Relaxed structures from a DFT study of Pt on Al's site in GaAlAs2 (P-4m2)

They can include metastable forms and reference structures, such as a clean host or a free molecule. Learned potentials proposed many of the starting structures, and made any amorphous part.

A periodic cell (Al23As48Ga24Pt, charge -1, atomic moments summing to 1.3 μB), relaxed in r2SCAN:
96
Lattice="8.0284 0 -11.3381 4.0142 12.0426 -5.6691 8.0284 4.0142 11.3381" pbc="T T T"
Al 10.053 10.041 -14.161
Al 10.033 6.007 -14.139
As 10.033 12.05 -12.754
As 14.062 12.118 -12.818
As 10.036 8.03 -12.746
Ga 12.082 12.051 -11.377
Ga 8.028 8.024 -11.322
Ga 12.05 8.023 -11.329
Ga 8.035 12.042 -11.325
As 7.916 2.011 -9.869
As 8.019 6.012 -9.912
As 12.035 6.01 -9.917
As 8.023 10.036 -9.901
As 12.05 10.039 -9.925
As 16.058 14.043 -9.931
Pt 10.029 2.006 -8.672
Al 6.018 6.018 -8.494
Al 10.028 5.983 -8.501
Al 10.046 10.029 -8.509
Al 14.055 10.029 -8.512
Al 6.021 10.056 -8.472
As 10.028 3.936 -7.148
As 6.007 4.013 -7.082
As 6.02 8.031 -7.081
As 10.03 8.015 -7.099
As 14.045 8.027 -7.088
As 10.046 12.038 -7.102
As 14.063 12.039 -7.101
As 6.021 12.059 -7.048
Ga 4.011 4.019 -5.655
Ga 8.054 4.003 -5.703
Ga 12.007 3.997 -5.708
Ga 4.014 8.039 -5.656
Ga 8.032 8.035 -5.662
Ga 12.031 8.02 -5.673
Ga 12.053 12.045 -5.685
Ga 16.061 12.036 -5.663
Ga 8.053 12.078 -5.639
As 8.027 2.003 -4.263
As 8.027 6.017 -4.26
As 12.036 6.009 -4.261
As 12.04 10.038 -4.26
As 12.108 14.045 -4.256
As 16.087 14.053 -4.252
As 4.012 2.009 -4.233
As 4.003 6.026 -4.232
As 4.021 10.049 -4.242
As 8.035 10.044 -4.249
As 16.06 10.03 -4.234
Al 10.035 2.003 -2.855
Al 2.008 2.01 -2.807
Al 6.034 2.007 -2.837
Al 6.027 6.026 -2.838
Al 10.032 6.023 -2.847
Al 14.034 6.021 -2.839
Al 10.038 10.043 -2.836
Al 14.039 10.041 -2.838
Al 6.03 10.071 -2.83
Al 10.119 14.045 -2.832
Al 14.091 14.051 -2.833
As 1.999 4.003 -1.378
As 6.024 4.018 -1.427
As 10.032 4.011 -1.438
As 14.038 4.011 -1.432
As 6.02 8.039 -1.427
As 10.024 8.03 -1.43
As 14.032 8.034 -1.434
As 10.053 12.042 -1.413
As 14.054 12.045 -1.416
Ga 4.029 3.972 0.035
Ga 8.029 4.007 -0.009
Ga 12.033 4.019 -0.012
Ga 16.031 4.053 0.029
Ga 8.019 8.024 0
Ga 12.027 8.026 -0.008
Ga 16.022 7.995 0.028
Ga 8.006 12.046 -0.035
Ga 12.049 12.038 0.014
As 7.997 6.013 1.419
As 11.973 6.021 1.415
As 8.032 10.037 1.413
As 12.04 10.027 1.429
As 12.049 14.052 1.435
As 4.119 1.999 1.477
Al 6.001 6.011 2.843
Al 9.992 6.019 2.839
Al 13.964 6.025 2.834
Al 10.03 10.033 2.838
Al 10.025 14.048 2.828
As 6.028 4.006 4.255
As 10.038 4.013 4.257
As 10.03 8.028 4.255
As 10.037 12.043 4.252
Ga 8.028 4.019 5.681
Ga 8.022 8.026 5.676
As 8.03 6.024 7.108

A periodic cell (Al23As48Ga24Pt, charge -3), relaxed in r2SCAN:
96
Lattice="8.0284 0 -11.3381 4.0142 12.0426 -5.6691 8.0284 4.0142 11.3381" pbc="T T T"
Al 10.067 10.041 -14.162
As 10.07 12.052 -12.761
As 14.051 12.072 -12.801
As 10.049 8.023 -12.745
Ga 12.127 12.003 -11.362
Ga 8.006 3.949 -11.308
Ga 8.04 8.006 -11.313
Ga 12.059 7.993 -11.301
Ga 8.065 12.043 -11.346
As 16.045 14.038 -9.957
As 8.066 2.004 -9.888
As 8.047 5.997 -9.905
As 12.027 5.98 -9.907
As 8.034 10.037 -9.912
As 12.044 10.003 -9.897
Al 6.062 2.007 -8.552
Pt 10.037 2.001 -8.508
Al 6.042 6.018 -8.495
Al 10.054 10.033 -8.498
Al 14.055 10.011 -8.496
Al 6.025 10.054 -8.487
Al 10.039 5.989 -8.445
As 6.056 4.004 -7.095
As 10.037 3.975 -7.131
As 6.037 8.035 -7.079
As 10.025 8.049 -7.085
As 14.042 8.016 -7.067
As 6.028 12.046 -7.065
As 10.059 12.044 -7.127
As 14.065 12.04 -7.1
Ga 4.06 4 -5.665
Ga 8.111 4.049 -5.695
Ga 11.965 4.042 -5.694
Ga 12.02 8.034 -5.652
Ga 16.067 12.042 -5.67
Ga 12.045 12.063 -5.692
Ga 4.028 8.049 -5.648
Ga 8.044 8.062 -5.634
Ga 8.068 12.121 -5.649
As 8.048 2.005 -4.292
As 12.031 10.064 -4.259
As 16.088 14.06 -4.251
As 4.034 1.999 -4.232
As 4.02 6.019 -4.243
As 12.048 6.04 -4.223
As 8.025 6.051 -4.229
As 16.061 10.031 -4.24
As 4.034 10.059 -4.244
As 8.017 10.078 -4.242
As 12.071 14.048 -4.238
Al 6.075 2.008 -2.855
Al 10.037 2.005 -2.866
Al 2.021 2.004 -2.808
Al 2.017 6.003 -2.812
Al 6.039 6.023 -2.827
Al 10.033 6.048 -2.828
Al 14.035 6.038 -2.816
Al 14.031 10.049 -2.844
Al 6.027 10.065 -2.784
Al 10.019 10.058 -2.834
Al 14.077 14.049 -2.841
As 6.039 4.014 -1.451
As 14.037 3.997 -1.453
As 2.011 4.009 -1.395
As 10.032 4.017 -1.437
As 6.01 8.009 -1.415
As 10.014 8.048 -1.406
As 14.039 8.059 -1.432
As 14.057 12.047 -1.411
As 10.015 12.056 -1.417
Ga 4.05 3.937 0.025
Ga 8.026 3.996 -0.014
Ga 12.041 4.028 -0.022
Ga 16.031 4.081 0.02
Ga 8.004 8.02 0.019
Ga 12.033 8.027 -0.007
Ga 7.952 12.005 -0.03
Ga 12.023 12.04 -0.006
As 8.01 6 1.426
As 12.021 6.021 1.427
As 12.05 10.031 1.43
As 12.044 14.053 1.422
As 3.984 2.005 1.455
As 8.048 10.013 1.456
Al 5.989 2.007 2.79
Al 5.998 6.004 2.843
Al 10.018 6.015 2.833
Al 10.002 14.045 2.802
Al 10.045 10.02 2.855
As 5.995 4 4.251
As 10.045 4.01 4.256
As 10.059 8.016 4.27
As 10.049 12.047 4.25
Ga 8.007 4.018 5.657
Ga 8.033 8.013 5.679
As 8.032 6.013 7.113

A periodic cell (Al23As48Ga24Pt, charge -2, atomic moments summing to 0.6 μB), relaxed in r2SCAN:
96
Lattice="8.0284 0 -11.3381 4.0142 12.0426 -5.6691 8.0284 4.0142 11.3381" pbc="T T T"
Al 10.066 10.04 -14.169
As 14.073 12.109 -12.874
As 10.046 8.024 -12.755
As 10.054 12.053 -12.765
Ga 12.121 12.056 -11.403
Ga 8.013 3.953 -11.289
Ga 8.043 8.006 -11.32
Ga 12.053 8.008 -11.318
Ga 8.054 12.041 -11.341
As 16.051 14.043 -9.954
As 8.002 1.965 -9.89
As 8.047 6.001 -9.9
As 12.021 5.996 -9.907
As 8.035 10.031 -9.914
As 12.06 10.04 -9.938
Pt 10.023 2.089 -8.553
Al 6.038 6.012 -8.495
Al 10.064 10.044 -8.522
Al 14.053 10.029 -8.509
Al 6.029 10.051 -8.489
Al 10.037 5.997 -8.445
As 6.042 4.004 -7.089
As 10.039 4.009 -7.071
As 6.031 8.029 -7.088
As 14.046 8.023 -7.089
As 10.037 8.055 -7.097
As 6.028 12.044 -7.066
As 10.064 12.043 -7.129
As 14.063 12.045 -7.099
Ga 4.039 4.007 -5.671
Ga 11.999 4.049 -5.674
Ga 8.077 4.057 -5.675
Ga 4.025 8.032 -5.656
Ga 8.041 8.04 -5.655
Ga 12.032 8.032 -5.665
Ga 12.049 12.05 -5.687
Ga 16.071 12.04 -5.673
Ga 8.072 12.08 -5.666
As 8.04 2.014 -4.283
As 4.03 10.045 -4.257
As 8.031 10.049 -4.26
As 12.041 10.049 -4.253
As 4.021 2.003 -4.241
As 4.015 6.013 -4.239
As 8.012 6.046 -4.218
As 12.055 6.048 -4.221
As 16.064 10.034 -4.239
As 12.087 14.046 -4.248
As 16.087 14.051 -4.249
Al 6.053 2.01 -2.853
Al 10.04 2.006 -2.865
Al 10.054 14.043 -2.86
Al 2.016 2.002 -2.812
Al 2.015 5.997 -2.808
Al 6.019 6.02 -2.811
Al 10.033 6.036 -2.833
Al 14.048 6.037 -2.82
Al 10.027 10.049 -2.839
Al 14.044 10.038 -2.836
Al 6.033 10.058 -2.83
Al 14.082 14.052 -2.836
As 14.031 3.997 -1.458
As 2.008 3.998 -1.384
As 6.01 4.003 -1.418
As 10.028 4.011 -1.435
As 6.012 8.029 -1.42
As 10.024 8.04 -1.417
As 14.051 8.044 -1.414
As 10.04 12.048 -1.419
As 14.065 12.044 -1.417
Ga 7.975 12.039 -0.056
Ga 8.022 4.002 -0.009
Ga 12.038 4.016 -0.02
Ga 16.025 4.053 0.002
Ga 8.013 8.028 0.005
Ga 12.033 8.028 -0.003
Ga 12.041 12.038 -0.003
Ga 4.018 3.931 0.065
As 8.001 6.013 1.419
As 12.003 6.017 1.415
As 8.034 10.039 1.422
As 12.051 10.034 1.431
As 12.048 14.046 1.426
As 4.032 1.941 1.479
Al 5.996 6.003 2.84
Al 10.008 6.017 2.826
Al 14.039 6.022 2.797
Al 10.036 10.025 2.837
Al 10.01 14.041 2.806
As 10.05 12.039 4.242
As 6.008 4 4.253
As 10.043 4.017 4.254
As 10.04 8.019 4.256
Ga 8.017 4.012 5.663
Ga 8.025 8.022 5.675
As 8.036 6.016 7.101

A periodic cell (Al23As48Ga24Pt, atomic moments summing to 0.6 μB), relaxed in r2SCAN:
96
Lattice="8.0284 0 -11.3381 4.0142 12.0426 -5.6691 8.0284 4.0142 11.3381" pbc="T T T"
Al 10.042 10.054 -14.178
As 10.034 8.041 -12.768
As 10.06 12.062 -12.771
As 14.133 12.067 -12.736
Ga 12.077 12.06 -11.355
Ga 8.041 0.043 -11.332
Ga 12.037 8.024 -11.342
As 8.033 2.083 -9.954
As 8.015 6.034 -9.937
As 12.034 6.003 -9.924
As 12.053 10.036 -9.928
As 8.032 10.052 -9.924
As 16.068 14.038 -9.907
Al 6.036 2.031 -8.512
Pt 9.994 1.995 -8.508
Al 10.019 5.99 -8.524
Al 10.042 10.027 -8.519
Al 14.049 10.026 -8.5
Al 14.055 14.044 -8.506
As 6.012 4.027 -7.09
As 10.002 3.979 -7.087
As 6.021 8.042 -7.097
As 10.029 8.008 -7.107
As 14.04 8.013 -7.095
As 10.038 12.036 -7.105
As 14.052 12.037 -7.094
As 6.019 12.05 -7.1
Ga 4.029 0.016 -5.681
Ga 8.007 4.01 -5.657
Ga 12.022 3.987 -5.68
Ga 8.027 8.021 -5.678
Ga 12.031 8.016 -5.677
Ga 4.021 8.058 -5.663
Ga 8.026 12.025 -5.688
Ga 12.04 12.043 -5.682
Ga 16.058 12.047 -5.67
As 4.012 2.014 -4.251
As 4.013 6.038 -4.252
As 12.025 6.007 -4.26
As 8.038 10.028 -4.261
As 12.032 10.032 -4.269
As 16.055 10.037 -4.253
As 12.028 14.042 -4.252
As 16.056 14.056 -4.252
As 8.029 2.004 -4.242
As 8.016 6.022 -4.243
As 4.027 10.071 -4.244
Al 14.036 10.051 -2.86
Al 6.017 2.005 -2.838
Al 6.008 6.022 -2.826
Al 10.026 6.015 -2.836
Al 14.035 6.022 -2.848
Al 10.04 10.028 -2.837
Al 18.064 10.049 -2.841
Al 6.043 10.059 -2.839
Al 10.018 14.027 -2.822
Al 14.045 14.055 -2.841
As 14.013 8.045 -1.461
As 1.991 4.024 -1.436
As 6 4.006 -1.415
As 10.029 4.008 -1.424
As 14.05 4.028 -1.422
As 6.017 8.042 -1.421
As 10.027 8.022 -1.424
As 10.053 12.026 -1.41
As 14.054 12.047 -1.431
Ga 16.017 8.066 -0.05
Ga 3.974 3.981 0.014
Ga 8.015 4.005 -0.006
Ga 12.04 4.021 -0.006
Ga 8.023 8.02 0.001
Ga 12.032 8.032 -0.005
Ga 8.072 12.013 0.042
Ga 12.06 12.043 0.005
Ga 16.056 12.064 -0.008
As 3.975 1.959 1.441
As 8.022 6.009 1.416
As 12.043 6.026 1.418
As 12.045 10.034 1.423
As 12.043 14.055 1.415
As 8.041 10.005 1.45
Al 6.012 6.007 2.828
Al 10.031 6.025 2.831
Al 14.049 10.045 2.833
Al 10.045 14.059 2.843
Al 14.049 14.062 2.826
Al 10.049 10.034 2.852
As 6.007 4.001 4.242
As 10.038 4.019 4.241
As 10.034 8.025 4.254
As 10.041 12.049 4.253
Ga 8.023 4.019 5.66
Ga 8.019 8.029 5.665
Ga 12.036 8.038 5.674
As 8.019 6.021 7.085
Al 10.029 6.029 8.496

A periodic cell (Al23As48Ga24Pt, charge +2, atomic moments summing to 0.6 μB), relaxed in r2SCAN:
96
Lattice="8.0284 0 -11.3381 4.0142 12.0426 -5.6691 8.0284 4.0142 11.3381" pbc="T T T"
As 10.028 8.033 -12.773
As 10.028 12.043 -12.764
As 14.099 12.052 -12.801
Ga 12.032 8.037 -11.364
Ga 12.031 12.073 -11.364
As 8.055 2.052 -9.891
As 8.007 6.043 -9.928
As 12.046 6.026 -9.927
As 8.023 10.036 -9.927
As 12.056 10.045 -9.944
As 16.062 14.053 -9.915
Al 10.023 6.053 -8.554
Al 6.004 2.022 -8.461
Pt 10.04 2.017 -8.497
Al 10.032 10.038 -8.53
Al 14.047 10.041 -8.511
As 5.997 4.033 -7.084
As 9.977 4.016 -7.123
As 6.007 8.034 -7.101
As 10.041 8.028 -7.098
As 14.048 8.027 -7.11
As 6.023 12.046 -7.1
As 10.048 12.039 -7.098
As 14.047 12.044 -7.099
Ga 12.05 3.984 -5.692
Ga 8.018 8.015 -5.702
Ga 12.05 8.022 -5.687
Ga 4.048 12.031 -5.658
Ga 8.026 11.983 -5.696
Ga 12.051 12.026 -5.672
Ga 16.05 12.039 -5.675
Ga 7.97 4.015 -5.649
As 4.001 2.01 -4.263
As 12.025 6.009 -4.274
As 8.046 10.006 -4.261
As 12.052 10.017 -4.252
As 16.054 10.034 -4.257
As 12.031 14.041 -4.27
As 16.043 14.043 -4.256
As 8.026 2.007 -4.249
As 4.003 6.028 -4.248
As 8.025 6.029 -4.248
As 4.008 10.031 -4.249
Al 14.051 6.007 -2.857
Al 6.032 10.004 -2.881
Al 5.999 2.004 -2.843
Al 10.037 2.007 -2.835
Al 6 6.013 -2.837
Al 10.034 6.007 -2.839
Al 10.051 10.019 -2.844
Al 14.06 10.033 -2.839
Al 18.052 10.043 -2.843
Al 10.057 14.031 -2.806
Al 14.039 14.052 -2.839
Al 18.05 14.053 -2.844
As 2.001 4.011 -1.428
As 6.014 3.998 -1.407
As 10.037 4.008 -1.423
As 14.057 4.031 -1.405
As 6.026 8.025 -1.422
As 10.041 8.017 -1.435
As 14.03 8.011 -1.432
As 10.057 12.024 -1.426
As 14.044 12.044 -1.436
Ga 3.98 4.021 0.009
Ga 8.029 4.017 0
Ga 12.043 4.01 0.004
Ga 8.039 8.017 -0.014
Ga 12.036 8.03 -0.001
Ga 16.054 8.082 -0.024
Ga 8.087 12.049 0.013
Ga 12.062 12.039 0.006
Ga 16.048 12.06 -0.024
As 3.989 1.949 1.436
As 8.036 6.021 1.416
As 12.058 6.023 1.411
As 8.017 10.022 1.407
As 12.035 10.034 1.417
As 12.042 14.051 1.41
Al 6.027 6.023 2.824
Al 10.045 6.027 2.833
Al 10.032 10.044 2.824
Al 14.032 10.043 2.829
Al 14.045 14.048 2.822
Al 10.058 14.055 2.843
As 6.014 4.011 4.229
As 10.028 4.018 4.235
As 10.02 8.036 4.235
As 10.026 12.045 4.24
Ga 8.028 4.013 5.661
Ga 12.024 4.014 5.666
Ga 8.018 8.034 5.659
Ga 12.01 8.04 5.672
Ga 12.031 12.038 5.655
As 8.023 6.021 7.07
Al 10.024 6.022 8.489

A periodic cell (Al23As48Ga24Pt, atomic moments summing to 0.6 μB), relaxed in r2SCAN:
96
Lattice="8.0284 0 -11.3381 4.0142 12.0426 -5.6691 8.0284 4.0142 11.3381" pbc="T T T"
Al 10.043 10.03 -14.171
Al 10.029 6.002 -14.132
As 14.079 12.075 -12.88
As 10.008 12.038 -12.759
As 10.027 8.029 -12.746
Ga 12.064 12.083 -11.42
Ga 8.022 0.031 -11.278
Ga 8.01 3.99 -11.283
Ga 8.021 8.041 -11.326
Ga 12.043 8.026 -11.346
As 12.064 10.061 -9.964
As 8.006 6.032 -9.912
As 12.04 6.026 -9.91
As 8.014 10.049 -9.892
As 16.061 14.051 -9.948
As 7.896 2.012 -9.798
Pt 10.037 1.987 -8.673
Al 10.021 6.027 -8.526
Al 14.058 10.034 -8.53
Al 6.016 10.051 -8.459
Al 10.048 10.051 -8.525
Al 14.055 14.039 -8.535
As 10.027 3.954 -7.202
As 5.985 4.016 -7.084
As 6.012 8.025 -7.076
As 10.042 8.034 -7.109
As 14.053 8.032 -7.102
As 10.053 12.049 -7.096
As 14.064 12.035 -7.108
As 6.023 12.062 -7.03
Ga 8.035 4 -5.734
Ga 12.027 3.987 -5.742
Ga 8.034 8.023 -5.681
Ga 12.045 8.024 -5.685
Ga 12.066 12.038 -5.682
Ga 16.061 12.033 -5.67
Ga 4.004 0.002 -5.65
Ga 8.054 12.055 -5.632
As 8.038 2.016 -4.283
As 8.033 6.002 -4.273
As 12.041 6.005 -4.286
As 8.054 10.024 -4.255
As 12.058 10.032 -4.256
As 12.131 14.05 -4.267
As 16.082 14.05 -4.257
As 4.005 2.015 -4.232
As 3.996 6.02 -4.228
As 4.013 10.032 -4.246
As 16.062 10.033 -4.232
Al 10.042 6.006 -2.866
Al 6.036 10.013 -2.873
Al 2.009 2.006 -2.8
Al 6.032 2.004 -2.848
Al 6.02 6 -2.841
Al 14.044 6.008 -2.848
Al 10.056 10.026 -2.842
Al 14.055 10.023 -2.825
Al 10.183 14.045 -2.812
Al 14.098 14.046 -2.831
As 2.002 3.992 -1.362
As 6.016 3.993 -1.405
As 10.038 4.004 -1.449
As 14.055 4.018 -1.414
As 6.02 8.02 -1.432
As 10.028 8.014 -1.442
As 14.042 8.008 -1.412
As 10.082 12.033 -1.423
As 14.059 12.04 -1.417
Ga 8.04 12.061 -0.067
Ga 8.045 4.01 -0.013
Ga 12.036 4.009 -0.018
Ga 8.026 8.021 -0.018
Ga 12.023 8.02 -0.013
Ga 12.065 12.045 0.02
Ga 4.011 3.976 0.068
As 8.011 6.02 1.409
As 11.96 6.016 1.402
As 8.027 10.046 1.382
As 12.042 10.029 1.416
As 12.052 14.061 1.442
As 4.149 1.966 1.542
Al 6.019 6.018 2.832
Al 9.993 6.016 2.837
Al 10.027 10.035 2.814
Al 14.033 10.033 2.842
Al 10.03 14.049 2.829
Al 13.909 6.022 2.855
As 10.017 8.033 4.242
As 10.031 12.036 4.238
As 6.05 4.016 4.25
As 10.037 4.012 4.255
Ga 8.042 4.023 5.687
Ga 8.023 8.031 5.672
Ga 12.018 8.034 5.681
Ga 12.027 12.035 5.673
As 8.04 6.032 7.106

A periodic cell (Al11As24Ga12Pt, charge +2, net moment 1 μB), relaxed in HSE06:
48
Lattice="-4.0142 -8.0284 -5.6691 4.0142 -8.0284 5.6691 -8.0284 4.0142 5.6691" pbc="T T T"
Al -6.093 -6.008 -2.783
As -2 -8.022 -1.473
As -2.025 -4.039 -1.46
As -2.001 -12.039 -1.4
As -6.03 -8.037 -1.443
As -6.063 -3.975 -1.403
Ga -4.043 -8.005 -0.024
Ga -12.016 -4.03 -0.001
Ga -8.073 -4.041 0.025
Ga -4.056 -4.04 -0.012
As -4.007 -10.024 1.392
As -0.034 -10.018 1.418
As -8.002 -6.042 1.419
As -4.007 -6.027 1.414
As -0.012 -6.029 1.432
As -3.992 -2.014 1.394
As -0.021 -2.022 1.391
As -0.017 -14.035 1.508
As -8.012 -2.011 1.512
Al -6.012 -10.017 2.818
Al -2.035 -10.007 2.84
Al -10.03 -6.062 2.752
Al -6.007 -6.028 2.841
Al -2.017 -6.025 2.847
Pt -10.035 -2.007 2.819
Al -2.006 -2.023 2.829
Al -5.952 -2.028 2.876
As -6.019 -12.015 4.246
As -2.004 -4.018 4.238
As -5.998 0.002 4.239
As -6.015 -8.037 4.256
As -2.026 -8.031 4.277
As 2.004 -8.023 4.284
As -5.992 -4.034 4.255
Ga -8 -3.986 5.64
Ga -8.001 -0.046 5.631
Ga -8.004 -7.991 5.668
Ga -4.04 -7.999 5.693
Ga -0.014 -8.021 5.679
Ga -3.989 -4.006 5.674
Ga -0.01 -4.006 5.662
Ga -4.002 -0.024 5.669
As -3.997 -6.01 7.106
As -0.013 -6.009 7.083
As -4.012 -2.011 7.098
Al -6.026 -5.981 8.442
Al -1.998 -6.012 8.52
Al -6.017 -2.006 8.489

A periodic cell (Al11As24Ga12Pt, charge +1), relaxed in HSE06:
48
Lattice="-4.0142 -8.0284 -5.6691 4.0142 -8.0284 5.6691 -8.0284 4.0142 5.6691" pbc="T T T"
Ga -4.011 -8.001 -5.633
Al -6.196 -6.008 -2.791
As -1.988 -7.941 -1.53
As -2.025 -4.116 -1.525
As -2.005 -12.024 -1.409
As -6.036 -8.038 -1.442
As -6.072 -3.981 -1.406
Ga -4.013 -7.989 -0.058
Ga -4.027 -4.056 -0.053
Ga -0.004 -12.044 0.033
Ga -8.011 -8.048 0.019
Ga -8.043 -3.995 0.079
As -4.016 -10.007 1.385
As -0.055 -10.011 1.395
As -7.982 -6.037 1.435
As -4.014 -6.027 1.41
As -0.011 -6.027 1.425
As -3.915 -2.028 1.362
As 0.008 -2.027 1.364
As -0.15 -14.032 1.569
As -7.887 -2.011 1.597
Pt -10.046 -2.008 2.642
Al -6.004 -10.022 2.847
Al -2.042 -10.01 2.836
Al -10.02 -6.026 2.758
Al -2.018 -6.026 2.839
Al -1.961 -2.019 2.818
Al -5.993 -6.042 2.87
Al -5.835 -2.03 2.865
As -2.01 -4.014 4.234
As -5.987 -0.006 4.245
As -6.013 -12.01 4.296
As -6.015 -8.049 4.299
As -2.036 -8.03 4.273
As 2.003 -8.032 4.272
As -5.974 -4.029 4.261
Ga -8.017 -3.974 5.612
Ga -8.027 -0.056 5.598
Ga -4.023 -8.046 5.745
Ga -0.018 -8.021 5.67
Ga -3.986 -4.017 5.694
Ga -0.017 -3.999 5.66
As -4.02 -6.02 7.124
As -0.094 -6.006 7.076
As -4.004 -2.013 7.115
Al -6.059 -6.011 8.445
Al -6.024 -2.004 8.494
Al -2.037 -6 8.552

A periodic cell (Al11As24Ga12Pt, net moment 1 μB), relaxed in HSE06:
48
Lattice="-4.0142 -8.0284 -5.6691 4.0142 -8.0284 5.6691 -8.0284 4.0142 5.6691" pbc="T T T"
Pt -2.167 -6.054 -2.869
Al -5.998 -6.008 -2.867
As -2.048 -11.969 -1.485
As -5.992 -8.004 -1.43
As -1.99 -4.157 -1.362
As -6.016 -4.017 -1.424
As -1.889 -7.902 -1.344
Ga -4.013 -12.033 -0.003
Ga -8.012 -8.027 -0.01
Ga -3.972 -7.995 -0.003
Ga -8.031 -4.009 -0.005
Ga -4.019 -4.016 0.022
Ga 0.018 -4.023 0.034
As -0.047 -13.987 1.303
As 0.001 -10.08 1.434
As -3.999 -10.026 1.41
As -8.018 -6.015 1.415
As -4.013 -6.014 1.444
As -4.022 -1.994 1.437
As -0.003 -1.961 1.411
As 0.018 -6.018 1.47
As -8.104 -2.046 1.484
Al -6.011 -10.034 2.822
Al -2.004 -10.037 2.844
Al -6.021 -6.016 2.845
Al -10.027 -5.898 2.808
Al -6.054 -2.017 2.842
Al -2.001 -1.989 2.84
Al -2.008 -6.019 2.859
As -6.014 -12.048 4.225
As 1.995 -8.088 4.216
As -6.026 -8.033 4.232
As -2.006 -4.003 4.248
As -2.025 -8.036 4.26
As -6.008 -4.018 4.261
As -6.019 -0.004 4.251
Ga -8.074 -7.987 5.582
Ga -4.044 -8.078 5.689
Ga -0.002 -8.032 5.665
Ga -7.96 -4.021 5.749
Ga -4.006 -4.026 5.679
As -4.019 -6.053 7.088
As -0.003 -6.021 7.082
As -4.009 -2.009 7.089
Al -6.018 -6.142 8.496
Al -2.008 -6.034 8.496
Al -6.006 -2.004 8.515
Ga -4.021 -3.997 11.292

A periodic cell (Al11As24Ga12Pt, charge -1, net moment 2 μB), relaxed in HSE06:
48
Lattice="-4.0142 -8.0284 -5.6691 4.0142 -8.0284 5.6691 -8.0284 4.0142 5.6691" pbc="T T T"
Al -6.099 -6.022 -2.841
As -1.994 -7.95 -1.478
As -1.998 -4.096 -1.475
As -2.02 -12.023 -1.441
As -6.016 -8.026 -1.421
As -6.025 -4.017 -1.428
Ga -0.027 -16.022 0.018
Ga -0.032 -12.079 0.024
Ga -8.017 -8.02 0.015
Ga -3.973 -8.02 -0.028
Ga -0.028 -8.029 -0.027
Ga -3.979 -4.021 -0.039
Ga -0.027 -4.012 -0.027
Ga -8.003 -3.972 0.051
As -4.023 -10.032 1.42
As -0.017 -10.046 1.406
As -8.011 -6.015 1.439
As -4.013 -6.018 1.414
As 0.004 -6.02 1.407
As -3.951 -2.011 1.407
As 0.024 -1.994 1.403
As -0.111 -14.055 1.457
As -7.933 -2.006 1.504
Pt -10.059 -2.006 2.68
Al 1.975 -10.079 2.837
Al -2.011 -10.039 2.834
Al -10.029 -5.978 2.835
Al -2 -6.018 2.822
Al 1.995 -6.021 2.834
Al -5.931 -2.003 2.842
Al -1.966 -1.996 2.829
Al -6.016 -10.035 2.864
Al -6.004 -6.033 2.857
As -2.014 -8.023 4.236
As 1.992 -8.046 4.228
As -2.012 -4.01 4.24
As -6.016 -12.032 4.289
As -6.022 -8.036 4.286
As -6.011 -4.014 4.253
As -6.011 0.003 4.259
Ga -3.998 -8.068 5.717
Ga -0.007 -8.028 5.665
Ga -4.014 -4.02 5.685
Ga -0.007 -4.012 5.668
As -4.038 -6.029 7.106
As -0.072 -6.021 7.091
As -4.009 -2.005 7.107
Al -2.046 -6.007 8.535

A periodic cell (Al11As24Ga12Pt, charge -2, net moment 1 μB), relaxed in HSE06:
48
Lattice="-4.0142 -8.0284 -5.6691 4.0142 -8.0284 5.6691 -8.0284 4.0142 5.6691" pbc="T T T"
Al -5.994 -6.039 -2.889
Al -2 -9.922 -2.791
As -2.032 -12.005 -1.46
As -6.007 -8.011 -1.401
As -1.993 -7.903 -1.4
As -5.974 -4.052 -1.448
As -2.006 -4.127 -1.372
Ga -0.043 -12.107 0.001
Ga -0.037 -8.054 0.02
Ga -8.039 -8.012 0.002
Ga -3.965 -8.033 0.013
Ga -7.972 -3.983 -0.012
Ga -3.976 -3.985 0.02
Ga -0.04 -3.977 0.029
As -0.011 -14.074 1.399
As -4.023 -10.055 1.449
As 0.01 -10.089 1.416
As -8.03 -6.002 1.432
As -4.025 -6.013 1.437
As 0.014 -6.017 1.421
As -8.01 -2.035 1.415
As 0.029 -1.957 1.443
As -3.993 -1.977 1.463
Al -1.985 -10.063 2.835
Al -1.996 -6.011 2.822
Al 1.994 -6.024 2.847
Pt -10.04 -1.986 2.769
Al -6.042 -1.996 2.81
Al -1.977 -1.978 2.849
Al 1.983 -10.158 2.876
Al -6.03 -10.055 2.858
Al -6.025 -6.03 2.857
As 1.991 -8.077 4.201
As -1.992 -8.023 4.213
As -6.017 -12.063 4.262
As -6.029 -8.043 4.262
As -6.043 -4.006 4.251
As -2.018 -4.008 4.251
As -6.05 -0.002 4.259
Ga -3.986 -8.097 5.674
Ga 0.006 -8.033 5.664
Ga 3.982 -7.995 5.658
Ga -4.04 -4.039 5.681
Ga -0.002 -4.019 5.675
As -4.048 -6.064 7.095
As -0.032 -6.03 7.098
As -4.022 -2.011 7.093
Al -2.04 -6.03 8.508

A periodic cell (Al11As24Ga12Pt, charge -3), relaxed in HSE06:
48
Lattice="-4.0142 -8.0284 -5.6691 4.0142 -8.0284 5.6691 -8.0284 4.0142 5.6691" pbc="T T T"
Al -5.969 -6.032 -2.913
Al -2.021 -9.961 -2.773
As -2.048 -12.037 -1.47
As -5.982 -4.051 -1.457
As -6.009 -8.005 -1.411
As -2.017 -7.97 -1.435
As -1.994 -4.071 -1.441
Ga -0.061 -12.131 0.008
Ga -3.954 -8.057 -0.005
Ga -0.082 -8.078 -0.011
Ga -8.048 -7.99 -0.017
Ga -7.978 -3.955 0.005
Ga -3.944 -3.973 -0.033
Ga -0.077 -3.945 0.005
As 0.044 -14.076 1.415
As 0.004 -10.099 1.411
As -8.048 -5.996 1.434
As -4.025 -6.006 1.4
As -0.003 -6.012 1.368
As -8.066 -1.999 1.418
As 0.021 -1.946 1.445
As -4.046 -10.067 1.452
As -4.013 -1.978 1.451
Al -1.992 -10.069 2.821
Al -6.024 -6.024 2.834
Al -2 -6.005 2.791
Al 1.967 -6.018 2.814
Pt -10.033 -2.008 2.802
Al -6.075 -1.98 2.783
Al -1.992 -1.965 2.832
Al -6.05 -10.057 2.862
Al 1.964 -10.111 2.885
As -2 -8.015 4.187
As 1.968 -8.039 4.184
As -6.066 -3.995 4.229
As -2.031 -4.001 4.233
As -6.068 0.007 4.248
As -6.034 -12.059 4.272
As -6.042 -8.033 4.252
Ga -3.991 -8.083 5.669
Ga -0.01 -8.029 5.652
Ga 3.952 -7.975 5.667
Ga -4.059 -4.032 5.661
Ga -0.015 -4.027 5.668
As -4.065 -6.041 7.092
As -0.037 -6.033 7.097
As -4.032 -1.998 7.073
Al -2.051 -6.016 8.503
